Relaxed structures from a DFT study of interstitial Cu in In4AsP3 (P-43m)

They can include metastable forms and reference structures, such as a clean host or a free molecule. Learned potentials proposed many of the starting structures, and made any amorphous part.

A periodic cell (As6CuIn24P18, charge +1), relaxed in r2SCAN+rVV10:
49
Lattice="-5.9341 -5.9341 5.9341 -5.9341 5.9341 5.9341 -5.9341 0 -11.8683" pbc="T T T"
In -7.466 1.515 -7.441
As -5.912 0.034 -5.962
P -8.885 -2.988 -5.885
As -11.867 -0.006 -5.918
P -8.92 2.972 -5.936
In -10.477 -4.415 -4.413
In -7.446 -1.394 -4.431
In -10.377 1.521 -4.43
P -5.977 -2.981 -2.999
P -2.988 -0.005 -2.964
P -11.869 2.998 -2.98
P -11.905 -2.926 -2.936
P -8.927 0.036 -2.944
P -5.933 2.969 -2.947
In -13.377 1.52 -1.55
In -10.367 -1.489 -1.495
In -4.433 -1.508 -1.494
In -7.436 1.51 -1.491
In -10.357 4.431 -1.51
In -7.457 -4.4 -1.412
P -8.925 -2.925 0.04
As -11.888 0.04 0.033
As -5.948 -0.013 0.006
As -0.027 -0.011 -0.013
P -8.883 2.996 -0.007
In -10.369 -4.418 1.524
In -13.373 -1.552 1.508
In -7.434 -1.495 1.547
In -1.536 -1.497 1.502
In -10.301 1.523 1.512
In -4.444 1.498 1.51
In -7.438 4.44 1.527
Cu -13.499 1.634 1.617
P -14.813 0.049 2.939
P -5.944 -2.979 2.994
P -8.896 0.01 2.994
P -2.98 -0.004 2.979
P -5.937 2.967 2.972
In -7.476 -4.427 4.441
In -10.363 -1.501 4.436
In -4.44 -1.506 4.436
In -7.427 1.511 4.445
P -8.921 -2.965 5.95
As -11.867 -0.004 5.946
P -8.913 2.957 5.934
In -7.467 -1.491 7.44
In -10.379 1.517 7.447
P -8.918 0.011 8.902
In -10.367 -1.502 10.356

A periodic cell (As6CuIn24P18, charge -1), relaxed in r2SCAN+rVV10:
49
Lattice="-5.9341 -5.9341 5.9341 -5.9341 5.9341 5.9341 -5.9341 0 -11.8683" pbc="T T T"
In -7.461 1.399 -7.454
In -10.339 -1.58 -7.428
As -5.894 -0.053 -5.977
P -8.889 -3.042 -5.884
P -8.885 2.768 -5.898
In -10.673 -4.393 -4.39
In -7.454 -1.504 -4.446
In -10.379 1.388 -4.414
P -5.927 -2.939 -2.966
P -2.977 -0.032 -3.025
P -11.795 3.015 -3.026
P -11.977 -2.878 -2.878
P -8.882 -0.024 -2.919
P -5.867 2.93 -2.931
In -13.339 1.51 -1.7
In -7.472 -4.397 -1.549
In -10.368 -1.481 -1.454
In -4.413 -1.482 -1.505
In -7.408 1.49 -1.476
In -10.262 4.44 -1.546
In -15.744 -0.984 -0.996
P -8.91 -2.968 0.012
As -11.88 0.042 0.037
As -5.91 0.002 0.046
As -0.185 0.011 -0.041
P -8.838 2.981 0.011
Cu -14.384 0.578 0.557
In -10.363 -4.46 1.48
In -13.352 -1.688 1.491
In -7.45 -1.503 1.517
In -10.331 1.542 1.511
In -4.492 1.568 1.609
In -7.337 4.352 1.59
P -14.829 0.06 2.875
P -5.953 -2.988 2.951
P -2.998 -0.059 2.954
P -8.862 0.043 2.973
P -5.737 3.151 3.161
In -7.543 -4.406 4.365
In -10.34 -1.455 4.432
In -7.333 1.576 4.37
P -8.966 -2.99 5.919
As -5.94 -0.059 5.902
As -11.945 -0.014 5.887
P -8.912 2.936 5.879
In -10.438 1.521 7.332
In -7.498 -1.515 7.368
In -7.502 4.391 7.411
P -8.906 0.067 8.709

A periodic cell (As6CuIn24P18, charge -3), relaxed in r2SCAN+rVV10:
49
Lattice="-5.9341 -5.9341 5.9341 -5.9341 5.9341 5.9341 -5.9341 0 -11.8683" pbc="T T T"
In -7.412 -1.485 -10.33
In -7.46 1.449 -7.436
In -10.368 4.392 -7.411
P -8.98 -3.021 -6.028
As -11.819 -0.074 -5.953
As -5.881 -0.012 -5.975
P -8.915 2.906 -5.931
In -7.534 -1.453 -4.543
In -10.446 -4.507 -4.363
In -10.362 1.454 -4.405
P -11.94 -3.008 -2.998
P -14.832 -0.078 -2.958
P -11.868 2.932 -2.97
P -5.941 2.923 -2.983
P -8.918 -0.021 -2.936
P -3.048 -0.036 -2.885
In -13.29 1.384 -1.564
In -10.286 4.404 -1.62
In -4.484 -1.929 -1.549
In -10.489 -1.536 -1.51
In -7.427 1.495 -1.463
In -6.832 -3.689 -1.262
As -5.846 -0.031 -0.054
P -8.924 -2.921 -0.017
As -0.04 0.011 -0.048
P -8.87 3.003 -0.016
As -11.667 0.103 0.131
Cu -13.874 0.935 0.979
In -10.302 -4.428 1.509
In -13.359 -1.572 1.48
In -7.53 -1.37 1.455
In -4.494 1.536 1.5
In -7.476 4.507 1.504
In -10.085 2.22 2.105
P -12.605 2.283 2.18
P -6.02 -2.965 2.834
P -8.933 0.049 3.019
P -3.007 -0.008 2.95
P -5.975 2.992 2.981
P -14.718 0.088 3.065
In -7.494 -4.395 4.348
In -4.488 -1.615 4.308
In -10.396 -1.507 4.411
In -7.428 1.489 4.488
P -8.93 -2.976 5.917
As -11.881 0.043 5.905
P -8.802 2.923 6.072
In -7.465 -1.533 7.392
In -10.336 1.453 7.45

A periodic cell (As6CuIn24P18, charge -2, atomic moments summing to 0.4 μB), relaxed in r2SCAN+rVV10:
49
Lattice="-5.9341 -5.9341 5.9341 -5.9341 5.9341 5.9341 -5.9341 0 -11.8683" pbc="T T T"
In -7.426 -1.491 -10.331
In -7.47 1.467 -7.425
P -8.962 -2.976 -5.981
As -11.826 -0.035 -5.933
As -5.902 0.016 -5.924
P -8.915 2.945 -5.928
In -7.555 -1.403 -4.47
In -10.485 -4.426 -4.402
In -10.372 1.504 -4.398
P -11.948 -2.966 -2.961
P -2.923 0.052 -2.951
P -5.947 2.94 -2.957
P -8.953 0.027 -2.91
P -11.904 2.929 -2.94
In -4.372 -1.846 -1.814
In -10.488 -1.496 -1.489
In -13.326 1.386 -1.516
In -10.381 4.348 -1.504
In -7.491 -4.415 -1.431
In -7.418 1.478 -1.449
As -5.798 -0.128 -0.169
P -8.936 -2.914 -0.005
As -0.024 0 -0.029
P -8.824 3.022 0.004
As -11.665 0.137 0.171
Cu -13.83 1.063 1.093
In -7.422 -1.421 1.417
In -10.306 -4.396 1.536
In -13.316 -1.554 1.452
In -4.501 1.463 1.459
In -7.391 4.521 1.505
In -10.041 2.079 2.059
P -12.534 2.396 2.346
P -5.965 -2.941 2.878
P -14.884 -0.043 2.981
P -8.852 -0.014 2.991
P -2.989 0.006 2.952
P -5.941 2.962 2.959
In -4.463 -1.551 4.347
In -7.436 -4.367 4.395
In -10.338 -1.527 4.388
In -4.437 4.401 4.427
In -7.427 1.507 4.478
P -8.922 -2.986 5.942
As -11.787 0.043 5.911
P -8.832 2.993 5.991
In -7.472 -1.504 7.407
In -10.302 1.55 7.44
P -8.913 -0.034 8.9

A periodic cell (As6CuIn24P18, atomic moments summing to 0.5 μB), relaxed in r2SCAN+rVV10:
49
Lattice="-5.9341 -5.9341 5.9341 -5.9341 5.9341 5.9341 -5.9341 0 -11.8683" pbc="T T T"
In -10.357 -1.495 -7.428
In -7.454 1.521 -7.442
As -5.912 0.023 -5.964
P -8.886 -2.984 -5.887
P -8.922 2.964 -5.935
In -10.458 -4.41 -4.416
In -7.449 -1.408 -4.43
In -10.386 1.519 -4.421
P -5.977 -2.979 -2.997
P -11.9 -2.922 -2.95
P -2.972 0.01 -2.954
P -11.884 2.982 -2.966
P -8.928 0.033 -2.94
P -5.929 2.961 -2.945
In -10.377 -1.498 -1.483
In -4.45 -1.496 -1.506
In -13.387 1.511 -1.534
In -7.45 1.523 -1.485
In -10.338 4.431 -1.535
In -7.446 -4.412 -1.426
P -8.915 -2.943 0.029
As -11.889 0.032 0.035
As -5.955 0.004 0.007
P -8.896 2.999 0.01
In -10.365 -4.426 1.518
In -13.375 -1.551 1.511
In -7.443 -1.49 1.535
In -1.53 -1.493 1.51
In -10.318 1.521 1.519
In -4.445 1.491 1.511
In -7.441 4.437 1.536
Cu -13.486 1.633 1.607
P -14.805 0.056 2.929
P -5.938 -2.95 2.98
P -8.909 -0.004 2.998
P -2.973 0.013 2.972
P -5.947 2.953 2.974
In -7.448 -4.417 4.433
In -10.355 -1.516 4.447
In -4.444 4.417 4.421
In -7.458 1.515 4.45
As -5.945 0.009 5.939
P -8.92 2.988 5.94
As -5.95 5.92 5.92
P -8.908 -2.979 5.955
As -11.857 -0.012 5.954
In -7.466 -1.483 7.435
In -10.373 1.53 7.448
P -8.93 0.001 8.904

A periodic cell (As6CuIn24P18, charge +1), relaxed in r2SCAN+rVV10:
49
Lattice="-5.9341 -5.9341 5.9341 -5.9341 5.9341 5.9341 -5.9341 0 -11.8683" pbc="T T T"
In -10.349 -1.531 -7.436
In -7.46 1.506 -7.447
As -5.905 0.023 -5.971
P -8.862 -3.006 -5.879
As -11.85 -0.022 -5.929
P -8.918 2.962 -5.944
In -10.46 -4.425 -4.426
In -7.434 -1.41 -4.434
In -10.375 1.513 -4.434
P -8.915 0.03 -2.952
P -2.978 -0.014 -2.973
P -11.861 2.997 -2.987
P -5.926 2.961 -2.953
P -11.899 -2.942 -2.95
In -13.363 1.511 -1.563
In -10.345 -1.517 -1.522
In -4.424 -1.528 -1.515
In -7.429 1.504 -1.491
In -10.338 4.436 -1.533
In -7.449 -4.412 -1.423
P -8.917 -2.94 0.035
As -11.864 0.019 0.012
As -5.934 -0.026 -0.009
P -8.88 2.994 -0.016
In -10.364 -4.431 1.519
In -13.363 -1.569 1.492
In -7.422 -1.505 1.532
In -1.532 -1.505 1.491
Cu -13.35 1.498 1.517
In -10.281 1.512 1.504
In -4.435 1.486 1.5
In -7.428 4.429 1.521
P -14.797 0.051 2.92
P -11.91 2.937 2.928
P -5.932 -2.986 2.983
P -8.881 -0.001 2.986
P -2.972 -0.013 2.972
P -5.923 2.959 2.962
In -7.468 -4.429 4.426
In -10.357 -1.503 4.427
In -7.409 1.501 4.437
P -8.916 -2.973 5.939
As -11.86 -0.011 5.942
P -8.902 2.944 5.922
As -5.958 5.92 5.911
In -7.458 -1.501 7.426
In -10.366 1.509 7.44
P -8.906 0 8.895
In -10.362 -1.504 10.351

A periodic cell (As6CuIn24P18, charge +1), relaxed in r2SCAN+rVV10:
49
Lattice="-5.9341 -5.9341 5.9341 -5.9341 5.9341 5.9341 -5.9341 0 -11.8683" pbc="T T T"
As -5.948 0.005 -11.843
In -7.525 1.521 -7.401
P -8.897 -2.932 -5.925
As -11.887 -0.005 -5.897
As -5.945 0.037 -5.913
P -8.936 3.003 -5.884
In -10.371 -4.401 -4.454
In -13.365 -1.519 -4.375
In -7.465 -1.504 -4.381
In -10.395 1.519 -4.41
P -5.896 -2.931 -2.975
P -8.912 0.03 -2.953
P -11.904 2.974 -2.954
P -11.838 -2.991 -2.878
P -14.834 -0.002 -2.938
P -2.977 0.022 -2.948
In -4.417 -1.485 -1.479
In -10.368 -1.438 -1.462
In -13.393 1.514 -1.485
In -7.443 1.51 -1.485
In -10.391 4.365 -1.469
Cu -10.168 -4.564 -1.315
P -8.889 -2.963 -0.011
As -5.946 0.001 0.015
P -8.886 2.975 0.029
As -11.893 0.034 0.051
In -13.386 -1.49 1.543
In -1.53 -1.482 1.53
In -10.334 1.506 1.528
In -4.46 1.524 1.529
In -7.448 4.444 1.543
In -10.369 -4.371 1.58
In -7.406 -1.496 1.565
P -5.929 -2.985 3.002
P -11.885 -2.923 3.019
P -14.874 0.045 3.03
P -8.902 -0.006 2.996
P -2.999 0.016 2.983
P -5.954 2.977 3.002
In -4.448 -1.485 4.449
In -13.258 1.519 4.438
In -4.444 4.445 4.446
In -7.454 -4.425 4.459
In -10.337 -1.506 4.477
In -7.452 1.508 4.461
P -8.894 -2.974 5.982
As -11.847 -0.007 5.979
P -8.904 2.979 5.955
In -10.344 1.515 7.468

A periodic cell (As12CuIn48P36, charge +1), relaxed in r2SCAN+rVV10:
97
Lattice="5.9341 11.8683 5.9341 5.9341 5.9341 -11.8683 -5.9341 11.8683 -5.9341" pbc="T T T"
In 1.398 19.317 -16.293
P 0.007 14.846 -14.849
In 1.497 16.295 -13.37
In 4.426 25.27 -13.366
In 4.424 19.318 -13.275
P 2.962 8.911 -11.864
As 0.002 11.88 -11.871
As 5.939 11.869 -11.855
P 2.979 14.846 -11.876
As 0.007 17.819 -11.875
As 5.923 23.737 -11.874
P 2.949 20.796 -11.846
In 4.408 10.377 -10.361
In 1.509 13.387 -10.374
In 7.432 13.4 -10.362
In -1.504 16.308 -10.374
In 4.423 16.303 -10.354
In 1.499 19.317 -10.348
In 7.444 19.324 -10.348
In 4.427 22.247 -10.345
P 2.962 5.946 -8.897
P -0.011 8.91 -8.895
P 5.909 8.928 -8.88
P 2.957 11.883 -8.894
P 8.883 11.899 -8.882
P 5.932 14.849 -8.896
P 0.012 14.855 -8.915
P 2.97 17.813 -8.9
P 8.9 17.809 -8.898
P 5.933 20.779 -8.897
P 2.97 23.754 -8.896
In -1.5 13.382 -7.502
In 4.408 7.451 -7.432
In 1.506 10.361 -7.447
In 7.435 10.377 -7.436
In 4.432 13.383 -7.445
In 1.514 16.304 -7.448
In 7.438 16.311 -7.437
In 4.428 19.321 -7.438
In 10.347 19.325 -7.443
In 1.512 22.246 -7.44
In 7.439 22.24 -7.44
In 4.433 25.262 -7.441
As 0.02 17.83 -5.953
P 2.972 2.979 -5.936
As -0.002 5.935 -5.932
P 2.957 8.912 -5.92
As -0.019 11.89 -5.911
As 5.933 11.88 -5.929
P -2.945 14.817 -5.904
P 8.893 14.848 -5.929
P 2.98 14.853 -5.942
As 5.935 17.816 -5.93
P 2.97 20.782 -5.935
In 1.505 7.433 -4.425
In -1.504 10.299 -4.431
In 4.433 10.368 -4.43
In 1.571 13.38 -4.431
In 7.44 13.387 -4.422
In 4.438 16.308 -4.426
In 10.347 16.304 -4.421
In -1.509 16.409 -4.428
In 1.514 19.332 -4.425
In 7.437 19.323 -4.422
In 4.432 22.24 -4.436
Cu -1.631 13.494 -4.315
P 0.003 2.966 -2.963
P -2.966 5.936 -2.967
P 2.978 5.936 -2.961
P 0.011 8.892 -2.953
P 5.936 8.917 -2.963
P -2.944 11.898 -2.992
P 2.981 11.868 -2.955
P -0.03 14.817 -2.993
P 5.936 14.845 -2.964
P 2.959 17.801 -2.975
P -0.001 20.779 -2.967
P 2.962 23.738 -2.977
In 1.496 4.444 -1.515
In -1.506 7.434 -1.507
In 4.423 7.464 -1.511
In 1.514 10.365 -1.51
In 4.438 13.387 -1.503
In 1.512 16.31 -1.497
In 7.441 16.305 -1.506
In 4.424 19.303 -1.51
In 1.511 22.234 -1.514
P 2.968 8.911 0.004
As 0.021 11.858 0.018
As 5.938 11.876 0.003
P 2.964 14.834 -0.001
P 2.956 20.76 -0.011
In 4.427 10.377 1.508
In 7.443 13.388 1.499
In 4.426 16.302 1.507
In 1.506 19.302 1.504
As 5.914 11.856 5.914

A periodic cell (As6CuIn24P18, charge +1), relaxed in r2SCAN+rVV10:
49
Lattice="-5.9341 -5.9341 5.9341 -5.9341 5.9341 5.9341 -5.9341 0 -11.8683" pbc="T T T"
P -8.85 -0.01 -8.893
In -10.297 -1.514 -7.429
In -7.386 1.488 -7.433
P -8.852 -2.992 -5.946
As -11.848 -0.045 -5.942
As -5.889 -0.025 -5.938
P -8.86 2.929 -5.935
In -10.295 -4.446 -4.428
In -13.32 -1.549 -4.405
In -7.419 -1.507 -4.443
In -10.348 1.484 -4.447
In -13.351 4.425 -4.441
P -11.816 -3.007 -2.969
P -14.794 -0.029 -2.982
P -8.88 -0.009 -2.984
P -11.843 2.956 -2.992
P -2.951 0.024 -2.939
In -4.421 -1.629 -1.523
In -16.225 -1.524 -1.495
In -10.336 -1.508 -1.525
In -13.33 1.489 -1.527
In -7.445 1.508 -1.526
In -10.338 4.408 -1.528
Cu -3.959 1.111 -1.102
P -8.865 -2.969 -0.029
As -17.73 -0.029 0.013
As -11.846 -0.026 -0.014
As -5.914 -0.002 -0.021
P -8.884 2.965 0.001
In -10.33 -4.424 1.473
In -13.343 -1.533 1.497
In -7.443 -1.538 1.515
In -10.342 1.484 1.477
In -7.411 4.4 1.509
In -4.414 1.504 1.602
P -5.834 -2.935 2.908
P -11.867 2.929 2.93
P -11.829 -2.987 2.968
P -14.795 -0.032 2.963
P -8.876 -0.001 2.952
P -5.919 2.979 3.003
In -7.228 -4.417 4.397
In -10.349 -1.491 4.417
In -13.354 1.481 4.417
In -7.405 1.467 4.427
P -8.872 -3.002 5.891
As -11.857 -0.007 5.945
P -8.848 2.94 5.925
In -10.3 1.471 7.413

A periodic cell (As6CuIn24P18, charge +1), relaxed in HSE06:
49
Lattice="-5.9341 -5.9341 5.9341 -5.9341 5.9341 5.9341 -5.9341 0 -11.8683" pbc="T T T"
In -7.47 1.518 -7.442
As -5.923 0.039 -5.954
P -8.889 -2.977 -5.898
As -11.875 -0.001 -5.917
P -8.92 2.972 -5.932
In -10.475 -4.415 -4.42
In -7.445 -1.397 -4.424
In -10.377 1.521 -4.426
P -5.967 -2.976 -2.985
P -2.982 -0.001 -2.965
P -11.87 2.994 -2.977
P -11.904 -2.936 -2.944
P -8.921 0.037 -2.944
P -5.935 2.97 -2.949
In -13.375 1.518 -1.552
In -10.358 -1.503 -1.509
In -4.425 -1.496 -1.488
In -7.436 1.517 -1.489
In -10.371 4.428 -1.498
In -7.452 -4.41 -1.407
P -8.921 -2.935 0.035
As -11.88 0.024 0.018
As -5.945 -0.004 0.01
As -0.031 -0.01 -0.012
P -8.891 2.992 -0.003
In -10.367 -4.416 1.527
In -13.376 -1.55 1.509
In -7.437 -1.494 1.538
In -1.534 -1.5 1.506
In -10.307 1.518 1.511
In -4.439 1.508 1.516
In -7.44 4.434 1.529
Cu -13.495 1.628 1.614
P -14.825 0.041 2.949
P -5.945 -2.975 2.985
P -8.898 0.008 2.989
P -2.978 -0.004 2.977
P -5.937 2.97 2.976
In -7.47 -4.421 4.436
In -10.364 -1.499 4.435
In -4.451 -1.496 4.428
In -7.434 1.515 4.44
P -8.919 -2.965 5.944
P -8.913 2.959 5.936
As -11.864 -0.005 5.957
In -7.468 -1.495 7.441
In -10.371 1.519 7.453
P -8.915 0.007 8.905
In -10.366 -1.5 10.361

A periodic cell (As6CuIn24P18, net moment 1 μB), relaxed in HSE06:
49
Lattice="-5.9341 -5.9341 5.9341 -5.9341 5.9341 5.9341 -5.9341 0 -11.8683" pbc="T T T"
In -7.443 1.51 -7.448
As -5.903 0.011 -5.969
P -8.886 -2.977 -5.91
P -8.912 2.949 -5.943
In -10.433 -4.414 -4.432
In -7.431 -1.428 -4.434
In -10.382 1.505 -4.429
P -11.885 -2.946 -2.965
P -8.91 0.022 -2.959
P -2.952 0.004 -2.967
P -5.923 2.949 -2.957
P -11.878 2.963 -2.973
In -10.338 -1.532 -1.519
In -4.422 -1.488 -1.505
In -13.381 1.497 -1.541
In -7.447 1.518 -1.495
In -10.331 4.418 -1.547
In -7.424 -4.428 -1.438
P -8.894 -2.964 0.017
As -11.864 -0.005 0
As -5.944 0.001 0
P -8.895 2.982 0.003
In -10.351 -4.435 1.51
In -13.364 -1.566 1.496
In -7.43 -1.5 1.522
In -1.518 -1.511 1.503
In -10.316 1.505 1.507
In -4.432 1.488 1.509
Cu -13.397 1.592 1.535
In -7.433 4.422 1.523
P -14.789 0.05 2.918
P -11.884 2.954 2.946
P -5.93 -2.964 2.967
P -8.902 -0.017 2.981
P -2.959 0.003 2.959
P -5.94 2.946 2.968
In -7.43 -4.429 4.427
In -10.346 -1.53 4.433
In -4.425 -1.49 4.416
In -7.455 1.504 4.434
In -4.435 4.406 4.415
P -8.9 -2.99 5.941
As -11.843 -0.027 5.948
As -5.945 -0.003 5.933
P -8.909 2.972 5.933
As -5.937 5.909 5.919
In -7.457 -1.503 7.431
In -10.361 1.515 7.444
P -8.919 -0.016 8.897

A periodic cell (As6CuIn24P18, charge -1), relaxed in HSE06:
49
Lattice="-5.9341 -5.9341 5.9341 -5.9341 5.9341 5.9341 -5.9341 0 -11.8683" pbc="T T T"
In -10.355 -1.564 -7.439
In -7.464 1.395 -7.447
As -5.889 -0.05 -5.967
P -8.899 -3.021 -5.897
P -8.883 2.774 -5.897
In -10.661 -4.391 -4.389
In -7.451 -1.506 -4.446
In -10.371 1.388 -4.418
P -5.924 -2.946 -2.975
P -2.968 -0.041 -3.025
P -11.806 3.006 -3.039
P -11.981 -2.888 -2.882
P -8.879 -0.029 -2.92
P -5.88 2.926 -2.932
In -13.338 1.51 -1.694
In -7.461 -4.401 -1.542
In -10.363 -1.495 -1.464
In -4.41 -1.492 -1.513
In -7.415 1.49 -1.47
In -10.283 4.428 -1.549
In -15.727 -0.963 -0.979
P -8.902 -2.969 0.013
As -11.865 0.034 0.028
As -5.906 -0.005 0.033
As -0.181 0.014 -0.036
P -8.848 2.989 0.006
Cu -14.363 0.6 0.579
In -10.355 -4.458 1.488
In -13.353 -1.679 1.493
In -7.447 -1.497 1.518
In -1.574 -1.536 1.476
In -10.325 1.537 1.507
In -4.514 1.574 1.607
In -7.335 4.338 1.589
P -5.957 -2.991 2.95
P -3.009 -0.044 2.947
P -14.834 0.055 2.899
P -8.875 0.03 2.981
P -5.742 3.153 3.164
In -7.336 1.576 4.35
In -7.543 -4.409 4.372
In -10.352 -1.468 4.434
P -8.972 -2.993 5.926
As -11.942 -0.018 5.899
As -5.945 -0.043 5.896
P -8.902 2.934 5.871
In -10.428 1.525 7.333
In -7.495 -1.513 7.364
P -8.901 0.069 8.709

A periodic cell (As6CuIn24P18, charge -3), relaxed in HSE06:
49
Lattice="-5.9341 -5.9341 5.9341 -5.9341 5.9341 5.9341 -5.9341 0 -11.8683" pbc="T T T"
In -7.407 -1.483 -10.322
In -7.454 1.446 -7.433
In -10.37 4.403 -7.408
P -8.984 -3.018 -6.036
As -11.829 -0.057 -5.955
As -5.879 -0.012 -5.965
P -8.92 2.901 -5.938
In -7.534 -1.459 -4.54
In -10.449 -4.516 -4.37
In -10.357 1.45 -4.404
P -11.936 -3.015 -3.001
P -11.866 2.924 -2.969
P -5.931 2.931 -2.976
P -8.911 -0.022 -2.931
P -3.053 -0.037 -2.894
In -13.287 1.381 -1.563
In -10.301 4.399 -1.611
In -4.471 -1.941 -1.545
In -10.481 -1.539 -1.518
In -7.424 1.503 -1.461
In -6.824 -3.679 -1.256
As -5.85 -0.041 -0.066
As -0.056 0.018 -0.052
P -8.922 -2.907 -0.018
P -8.871 3.014 -0.017
As -11.673 0.077 0.121
Cu -13.873 0.932 0.982
In -10.299 -4.419 1.507
In -13.357 -1.583 1.481
In -7.52 -1.375 1.458
In -4.505 1.531 1.491
In -7.474 4.506 1.51
In -10.086 2.221 2.103
P -12.602 2.288 2.188
P -6.008 -2.96 2.842
P -3.007 0.003 2.947
P -8.938 0.045 3.012
P -5.968 2.995 2.988
P -14.736 0.057 3.056
In -7.501 -4.395 4.338
In -4.49 -1.595 4.314
In -10.385 -1.506 4.422
In -7.441 1.496 4.477
P -8.919 -2.982 5.929
As -11.889 0.04 5.897
P -8.794 2.921 6.084
In -7.46 -1.525 7.4
In -10.347 1.454 7.439
P -8.905 -0.066 8.906

A periodic cell (As6CuIn24P18, charge -2, net moment 1 μB), relaxed in HSE06:
49
Lattice="-5.9341 -5.9341 5.9341 -5.9341 5.9341 5.9341 -5.9341 0 -11.8683" pbc="T T T"
In -7.422 -1.49 -10.325
In -7.468 1.469 -7.423
P -8.961 -2.975 -5.993
As -11.838 -0.026 -5.939
As -5.908 0.013 -5.919
P -8.919 2.94 -5.924
In -7.555 -1.414 -4.465
In -10.48 -4.428 -4.406
In -10.375 1.496 -4.397
P -11.943 -2.972 -2.966
P -2.923 0.058 -2.957
P -8.948 0.025 -2.91
P -11.896 2.93 -2.938
P -5.941 2.941 -2.95
In -4.349 -1.838 -1.799
In -10.483 -1.497 -1.497
In -13.317 1.384 -1.523
In -10.384 4.35 -1.494
In -7.498 -4.418 -1.438
In -7.416 1.48 -1.446
As -5.801 -0.126 -0.166
P -8.941 -2.912 -0.01
As -0.031 0.005 -0.03
P -8.83 3.021 0.005
As -11.666 0.118 0.16
Cu -13.823 1.058 1.092
In -7.424 -1.423 1.416
In -10.313 -4.395 1.533
In -13.31 -1.562 1.455
In -4.504 1.464 1.456
In -7.399 4.508 1.511
In -10.041 2.093 2.072
P -12.529 2.397 2.352
P -5.958 -2.933 2.879
P -14.886 -0.054 2.986
P -8.858 -0.012 2.983
P -2.988 0.012 2.951
P -5.931 2.967 2.965
In -4.465 -1.538 4.349
In -7.436 -4.364 4.387
In -10.332 -1.524 4.392
In -4.432 4.41 4.433
In -7.436 1.515 4.465
P -8.918 -2.988 5.945
As -11.805 0.03 5.905
P -8.823 2.989 6.004
In -7.472 -1.5 7.411
In -10.317 1.545 7.427
P -8.92 -0.024 8.894

A periodic cell (As6CuIn24P18, net moment 1 μB), relaxed in HSE06:
49
Lattice="-5.9341 -5.9341 5.9341 -5.9341 5.9341 5.9341 -5.9341 0 -11.8683" pbc="T T T"
In -7.456 1.522 -7.443
As -5.919 0.027 -5.956
P -8.895 -2.97 -5.899
P -8.919 2.964 -5.933
In -10.452 -4.408 -4.42
In -7.447 -1.411 -4.422
In -10.387 1.52 -4.419
P -5.964 -2.971 -2.982
P -11.896 -2.933 -2.954
P -2.966 0.014 -2.958
P -11.888 2.975 -2.964
P -8.924 0.036 -2.945
P -5.935 2.962 -2.948
In -10.361 -1.511 -1.499
In -4.435 -1.482 -1.495
In -13.391 1.51 -1.533
In -7.454 1.528 -1.484
In -10.352 4.421 -1.522
In -7.442 -4.416 -1.425
P -8.909 -2.949 0.028
As -11.882 0.018 0.019
As -5.953 0.012 0.012
P -8.903 2.992 0.016
In -10.364 -4.422 1.52
In -13.379 -1.547 1.512
In -7.443 -1.488 1.533
In -1.528 -1.497 1.511
In -10.325 1.518 1.52
In -4.44 1.501 1.517
In -7.443 4.436 1.533
Cu -13.48 1.631 1.602
P -14.816 0.049 2.941
P -5.942 -2.952 2.975
P -8.91 -0.003 2.994
P -2.971 0.012 2.968
P -5.947 2.96 2.976
In -7.445 -4.416 4.432
In -10.358 -1.515 4.441
In -4.438 -1.482 4.428
In -7.459 1.518 4.444
In -4.442 4.419 4.425
P -8.91 -2.976 5.948
As -5.953 0.011 5.943
P -8.918 2.983 5.943
As -5.95 5.921 5.924
As -11.856 -0.013 5.956
In -7.467 -1.492 7.438
In -10.371 1.527 7.452
P -8.928 -0.004 8.904

A periodic cell (As6CuIn24P18, charge +1), relaxed in DD-RSH-CAM:
49
Lattice="-5.9341 -5.9341 5.9341 -5.9341 5.9341 5.9341 -5.9341 0 -11.8683" pbc="T T T"
In -7.472 1.519 -7.443
As -5.921 0.041 -5.956
P -8.894 -2.973 -5.901
As -11.875 -0.001 -5.918
P -8.92 2.972 -5.932
In -10.477 -4.415 -4.42
In -7.445 -1.395 -4.425
In -10.378 1.522 -4.426
P -5.964 -2.971 -2.98
P -2.982 -0.001 -2.965
P -11.871 2.995 -2.978
P -11.905 -2.936 -2.944
P -8.921 0.038 -2.944
P -5.935 2.97 -2.948
In -13.376 1.519 -1.554
In -10.355 -1.506 -1.511
In -4.423 -1.496 -1.487
In -7.436 1.517 -1.488
In -10.371 4.426 -1.498
In -7.451 -4.41 -1.405
P -8.921 -2.934 0.037
As -11.875 0.018 0.012
As -5.944 -0.004 0.01
As -0.032 -0.012 -0.013
P -8.89 2.993 -0.002
In -10.366 -4.415 1.528
In -13.376 -1.552 1.51
In -7.437 -1.493 1.54
In -1.536 -1.501 1.506
In -10.305 1.519 1.512
In -4.439 1.508 1.516
In -7.441 4.434 1.531
Cu -13.489 1.623 1.609
P -5.946 -2.975 2.985
P -14.83 0.037 2.954
P -8.897 0.009 2.99
P -2.979 -0.003 2.976
P -5.936 2.97 2.976
In -7.471 -4.42 4.435
In -10.363 -1.499 4.434
In -4.451 -1.496 4.426
In -7.434 1.516 4.439
P -8.92 -2.964 5.944
P -8.913 2.959 5.936
As -11.862 -0.006 5.958
In -7.469 -1.495 7.44
In -10.371 1.521 7.454
P -8.916 0.008 8.904
In -10.365 -1.501 10.36
